Relaxed structures from a DFT study of these cases:
- the reaction Hf* + CF3COOH(g) → Hf(CF3COO)* + H* (on O) at a top Hf atom (originally bonded to 6 O) on bare monoclinic HfO2(-111)
- a top Hf atom (originally bonded to 6 O) carrying 1 CF3COO (the surface has 1 H on its O atoms) on bare monoclinic HfO2(-111)

They can include metastable forms and reference structures, such as a clean host or a free molecule. Learned potentials proposed many of the starting structures, and made any amorphous part.

A slab (C2F3HHf36O74), relaxed in r2SCAN+rVV10 with the first 36 atoms held:
116
Lattice="11.8704 0 0 -4.9449 11.0328 0 0 0 27.5" pbc="T T F"
O 7.925 3.174 6
O 2.319 6.852 6
O -3.286 10.529 6
O 10.59 0.415 6.448
O 4.985 4.093 6.448
O -0.62 7.771 6.448
O 4.385 0.5 6.553
O -1.22 4.177 6.553
O 5.045 7.855 6.553
O 8.164 0.628 6.949
Hf 9.442 2.306 6.904
O 2.559 4.306 6.949
Hf 3.837 5.984 6.904
O -3.046 7.983 6.949
Hf -1.768 9.662 6.904
O 1.771 1.988 7.136
O 8.036 5.665 7.136
O 2.431 9.343 7.136
Hf 3.791 2.556 7.16
Hf -1.815 6.234 7.16
Hf 4.451 9.911 7.16
Hf 6.25 0.095 7.445
Hf 0.579 0.316 7.425
Hf 0.645 3.773 7.445
Hf 6.844 3.994 7.425
Hf 6.91 7.45 7.445
Hf 1.239 7.671 7.425
O 5.826 2.099 7.943
O 0.221 5.776 7.943
O 6.486 9.454 7.943
O -0.571 2.208 8.154
O 5.695 5.886 8.154
O 0.089 9.564 8.154
O 8.513 3.061 8.492
O 2.908 6.738 8.492
O -2.697 10.416 8.492
O 3.739 2.899 9.122
O -1.87 6.558 9.13
O 4.394 10.262 9.132
O 6.642 0.178 9.5
O 1.026 3.857 9.501
O 7.299 7.538 9.494
O 0.229 0.274 9.734
O 6.487 3.939 9.734
O 0.89 7.622 9.73
Hf 5.502 2.02 10.04
Hf -0.119 5.7 10.031
Hf 6.139 9.388 10.025
O 4.221 0.423 10.181
O -1.389 4.105 10.243
O 4.87 7.79 10.17
Hf -0.297 2.253 10.311
Hf 5.983 5.921 10.271
Hf 0.38 9.596 10.273
Hf 8.523 3.516 10.511
Hf 2.937 7.227 10.498
Hf -2.664 10.88 10.469
O 9.646 1.674 10.578
O 4.049 5.352 10.593
O -1.569 9.025 10.562
Hf 2.775 3.769 10.72
Hf -2.84 7.436 10.732
Hf 8.361 0.095 10.766
O 1.774 1.83 11.038
O 8.032 5.505 11.04
O 2.427 9.197 11.049
O 7.23 1.925 11.288
O 1.618 5.602 11.272
O -3.987 9.288 11.27
O 4.466 2.839 11.616
O -1.075 6.584 11.632
O 5.179 10.245 11.636
O -0.224 2.679 12.35
O 6.027 6.485 12.255
O 0.395 10.061 12.284
O 3.22 7.247 12.615
O -2.373 10.94 12.593
O 8.862 3.564 12.67
O 2.426 3.674 12.816
O -3.174 7.374 12.806
O 8.007 0.007 12.853
Hf 1.498 1.711 13.213
O 6.423 3.831 13.348
Hf 7.656 5.472 13.306
Hf 2.002 5.676 13.323
Hf 2.087 9.14 13.348
Hf -3.588 9.356 13.324
Hf 7.635 2.016 13.448
Hf 4.47 3.235 13.575
Hf -1.132 6.926 13.595
Hf 5.154 10.567 13.598
O 0.278 0.117 13.693
O 0.891 7.46 13.652
O 5.687 1.496 13.825
O 0.087 5.125 13.835
Hf -1.275 3.532 13.914
Hf 5.077 7.157 13.862
O 6.394 8.818 13.858
Hf -0.5 10.839 13.876
O 9.645 1.499 14.062
O 3.866 5.278 14.204
O -1.728 8.967 14.211
O 3.26 1.67 14.312
O -2.344 5.422 14.258
O 3.944 9.028 14.318
O 0.469 2.632 14.833
O 6.571 6.233 14.756
O 1.006 9.968 14.776
O 7.781 2.789 15.503
H 0.412 2.225 15.701
O 9.897 3.358 16.006
C 8.722 3.049 16.289
C 8.41 2.942 17.799
F 7.102 2.933 18.04
F 8.932 1.79 18.26
F 8.963 3.948 18.478

A slab (C2F3HHf36O74), relaxed in r2SCAN+rVV10 with the first 36 atoms held:
116
Lattice="11.8704 0 0 -4.9449 11.0328 0 0 0 27.5" pbc="T T F"
O 7.925 3.174 6
O 2.319 6.852 6
O -3.286 10.529 6
O 10.59 0.415 6.448
O 4.985 4.093 6.448
O -0.62 7.771 6.448
O 4.385 0.5 6.553
O -1.22 4.177 6.553
O 5.045 7.855 6.553
O 8.164 0.628 6.949
Hf 9.442 2.306 6.904
O 2.559 4.306 6.949
Hf 3.837 5.984 6.904
O -3.046 7.983 6.949
Hf -1.768 9.662 6.904
O 1.771 1.988 7.136
O 8.036 5.665 7.136
O 2.431 9.343 7.136
Hf 3.791 2.556 7.16
Hf -1.815 6.234 7.16
Hf 4.451 9.911 7.16
Hf 6.25 0.095 7.445
Hf 0.579 0.316 7.425
Hf 0.645 3.773 7.445
Hf 6.844 3.994 7.425
Hf 6.91 7.45 7.445
Hf 1.239 7.671 7.425
O 5.826 2.099 7.943
O 0.221 5.776 7.943
O 6.486 9.454 7.943
O -0.571 2.208 8.154
O 5.695 5.886 8.154
O 0.089 9.564 8.154
O 8.513 3.061 8.492
O 2.908 6.738 8.492
O -2.697 10.416 8.492
O 3.742 2.905 9.123
O -1.873 6.558 9.13
O 4.391 10.25 9.132
O 6.642 0.177 9.498
O 1.028 3.865 9.499
O 7.297 7.527 9.498
O 0.227 0.269 9.74
O 6.495 3.946 9.733
O 0.885 7.618 9.726
Hf 5.503 2.021 10.037
Hf -0.123 5.696 10.034
Hf 6.143 9.387 10.025
O 4.221 0.43 10.186
O -1.391 4.102 10.226
O 4.874 7.784 10.195
Hf -0.282 2.25 10.311
Hf 5.971 5.919 10.273
Hf 0.378 9.598 10.27
Hf 8.538 3.492 10.499
Hf 2.926 7.221 10.487
Hf -2.669 10.903 10.493
O 9.646 1.663 10.57
O 4.042 5.356 10.586
O -1.567 9.028 10.558
Hf 2.766 3.756 10.729
Hf -2.828 7.455 10.723
Hf 8.359 0.09 10.766
O 1.779 1.846 11.032
O 2.42 9.19 11.047
O 8.039 5.492 11.054
O 7.231 1.926 11.284
O 1.614 5.606 11.283
O -3.988 9.28 11.267
O 4.491 2.87 11.613
O -1.084 6.578 11.635
O 5.171 10.23 11.637
O -0.251 2.689 12.318
O 6.037 6.43 12.295
O 0.385 10.063 12.276
O 3.243 7.239 12.605
O -2.373 10.914 12.605
O 8.834 3.576 12.67
O 8.004 0.004 12.849
O 2.45 3.695 12.832
O -3.188 7.355 12.8
Hf 7.769 5.396 13.197
Hf 1.415 1.769 13.334
Hf 1.994 5.675 13.336
Hf 2.052 9.167 13.35
Hf -3.593 9.346 13.323
Hf 7.648 2.012 13.457
O 6.434 3.866 13.475
Hf 4.474 3.215 13.571
Hf -1.134 6.924 13.603
O 0.895 7.474 13.615
Hf 5.154 10.558 13.597
O 0.25 0.073 13.653
O 5.684 1.487 13.752
Hf 4.99 7.176 13.799
O 0.098 5.163 13.878
O 6.381 8.754 13.854
Hf -0.536 10.856 13.856
Hf -1.155 3.455 14.019
O 9.635 1.482 14.058
O 3.886 5.331 14.245
O -1.735 8.945 14.212
O 3.283 1.675 14.309
O -2.353 5.429 14.278
O 3.93 9.008 14.304
O 0.434 2.606 14.795
O 0.983 9.986 14.771
O 6.603 6.236 14.86
O 7.691 2.679 15.54
H 6.448 5.591 15.557
O 9.771 3.383 16.038
C 8.594 3.107 16.305
C 8.1 3.395 17.74
F 7.244 4.446 17.679
F 7.432 2.357 18.244
F 9.085 3.715 18.567

A slab (C2F3HHf36O74), relaxed in r2SCAN+rVV10 with the first 36 atoms held:
116
Lattice="11.8704 0 0 -4.9449 11.0328 0 0 0 27.5" pbc="T T F"
O 7.925 3.174 6
O 2.319 6.852 6
O -3.286 10.529 6
O 10.59 0.415 6.448
O 4.985 4.093 6.448
O -0.62 7.771 6.448
O 4.385 0.5 6.553
O -1.22 4.177 6.553
O 5.045 7.855 6.553
O 8.164 0.628 6.949
Hf 9.442 2.306 6.904
O 2.559 4.306 6.949
Hf 3.837 5.984 6.904
O -3.046 7.983 6.949
Hf -1.768 9.662 6.904
O 1.771 1.988 7.136
O 8.036 5.665 7.136
O 2.431 9.343 7.136
Hf 3.791 2.556 7.16
Hf -1.815 6.234 7.16
Hf 4.451 9.911 7.16
Hf 6.25 0.095 7.445
Hf 0.579 0.316 7.425
Hf 0.645 3.773 7.445
Hf 6.844 3.994 7.425
Hf 6.91 7.45 7.445
Hf 1.239 7.671 7.425
O 5.826 2.099 7.943
O 0.221 5.776 7.943
O 6.486 9.454 7.943
O -0.571 2.208 8.154
O 5.695 5.886 8.154
O 0.089 9.564 8.154
O 8.513 3.061 8.492
O 2.908 6.738 8.492
O -2.697 10.416 8.492
O 3.742 2.905 9.123
O -1.873 6.557 9.129
O 4.392 10.251 9.133
O 6.642 0.177 9.498
O 1.028 3.865 9.499
O 7.297 7.527 9.499
O 0.227 0.269 9.74
O 6.495 3.946 9.732
O 0.884 7.618 9.726
Hf 5.503 2.023 10.039
Hf -0.123 5.695 10.033
Hf 6.143 9.388 10.024
O 4.221 0.43 10.186
O -1.391 4.102 10.223
O 4.876 7.783 10.196
Hf -0.282 2.251 10.313
Hf 5.97 5.917 10.274
Hf 0.378 9.598 10.269
Hf 8.539 3.491 10.499
Hf 2.927 7.222 10.486
Hf -2.668 10.905 10.492
O 9.649 1.661 10.573
O 4.041 5.356 10.583
O -1.568 9.028 10.558
Hf 2.767 3.756 10.73
Hf -2.829 7.455 10.721
Hf 8.359 0.089 10.767
O 1.78 1.847 11.031
O 2.42 9.192 11.044
O 8.037 5.491 11.054
O 7.234 1.926 11.281
O 1.613 5.606 11.282
O -3.99 9.282 11.265
O 4.49 2.872 11.614
O -1.086 6.577 11.633
O 5.171 10.22 11.642
O -0.247 2.698 12.317
O 6.027 6.42 12.305
O 0.383 10.059 12.275
O 3.24 7.243 12.602
O -2.367 10.917 12.604
O 8.846 3.576 12.676
O 8.003 0.002 12.849
O 2.45 3.698 12.834
O -3.192 7.36 12.794
Hf 7.769 5.388 13.197
Hf 1.417 1.776 13.332
Hf 1.992 5.679 13.332
Hf 2.052 9.167 13.346
Hf -3.591 9.351 13.317
Hf 7.649 2.01 13.456
O 6.439 3.861 13.457
O 0.25 0.078 13.63
Hf 4.478 3.222 13.575
Hf -1.135 6.93 13.598
O 0.893 7.476 13.614
Hf 5.158 10.559 13.6
O 5.682 1.487 13.74
Hf 4.989 7.17 13.81
O 0.091 5.166 13.876
O 6.398 8.76 13.921
Hf -0.533 10.863 13.855
O 9.642 1.477 14.049
Hf -1.157 3.459 14.022
O 3.886 5.34 14.231
O -1.746 8.945 14.219
O 3.285 1.68 14.31
O -2.363 5.454 14.292
O 3.935 8.999 14.298
O 0.431 2.604 14.794
O 0.983 9.986 14.767
O 6.613 6.202 14.861
H 7.106 6.697 15.521
O 7.684 2.581 15.554
O 9.742 3.361 16.016
C 8.602 2.974 16.318
C 8.279 2.957 17.83
F 6.967 2.902 18.058
F 8.85 1.878 18.389
F 8.765 4.046 18.432
